Relaxed surfaces of Sc3GaN (Pm-3m)

Miller indices refer to the conventional cell with roughly a = 4.4 Å. A slab's termination, or an adsorbate's site, needn't be the most stable one. Unless it was free, the lattice is the bulk crystal's, which may come from another functional.

A (100) slab (2 Ga, 2 N and 6 Sc atoms), relaxed in RPBE with the first 5 atoms held:
10
Lattice="4.4243 0 0 0 4.4243 0 0 0 21.5364" pbc="T T F"
Sc 2.212 2.212 6.205
Ga 0 0 6.452
Sc 2.212 0 8.412
Sc 0 2.212 8.412
N 2.212 2.212 8.412
Sc 2.212 2.212 10.645
Ga 0 0 10.704
Sc 2.212 0 12.894
Sc 0 2.212 12.894
N 2.212 2.212 12.865

A (100) slab with N added as an adsorbate (4 Ga, 5 N and 12 Sc atoms), relaxed in RPBE with the first 10 atoms held:
21
Lattice="4.4243 4.4243 0 -4.4243 4.4243 0 0 0 21.5364" pbc="T T F"
Sc -2.212 2.212 6.205
Sc 2.212 2.212 6.205
Ga 0 0 6.452
Ga 0 4.424 6.452
N -2.212 2.212 8.412
Sc 0 2.212 8.412
N 2.212 2.212 8.412
Sc -2.212 4.424 8.412
Sc 2.212 4.424 8.412
Sc 0 6.636 8.412
Ga 0 0 10.509
Sc -2.212 2.212 10.671
Sc 2.212 2.212 10.67
Ga 0 4.424 10.694
N -2.212 2.212 12.819
N 2.212 2.212 12.817
Sc 0 2.103 13.02
Sc -2.321 4.424 13.02
Sc 2.321 4.424 13.02
Sc -0.001 6.745 13.02
N 0 0 13.531

A (100) slab with GaSc beyond the crystal's formula (4 Ga, 3 N and 10 Sc atoms), relaxed in r2SCAN:
17
Lattice="4.3689 0 0 0 4.3689 0 0 0 28.0068" pbc="T T F"
Sc 2.184 2.184 7.431
Ga 0 0 7.703
Sc 2.184 0 9.607
Sc 0 2.184 9.607
N 2.184 2.184 9.616
Ga 0 0 11.847
Sc 2.184 2.184 11.813
Sc 2.184 0 14.003
Sc 0 2.184 14.003
N 2.184 2.184 14.003
Ga 0 0 16.16
Sc 2.184 2.184 16.194
Sc 2.184 0 18.399
Sc 0 2.184 18.399
N 2.184 2.184 18.39
Ga 0 0 20.304
Sc 2.184 2.184 20.575

A (100) slab with NSc2 beyond the crystal's formula (2 Ga, 3 N and 8 Sc atoms), relaxed in r2SCAN:
13
Lattice="4.3689 0 0 0 4.3689 0 0 0 23.6378" pbc="T T F"
Sc 2.184 0 7.401
Sc 0 2.184 7.401
N 2.184 2.184 7.454
Ga 0 0 9.616
Sc 2.184 2.184 9.626
Sc 2.184 0 11.819
Sc 0 2.184 11.819
N 2.184 2.184 11.819
Ga 0 0 14.022
Sc 2.184 2.184 14.012
Sc 2.184 0 16.237
Sc 0 2.184 16.237
N 2.184 2.184 16.184
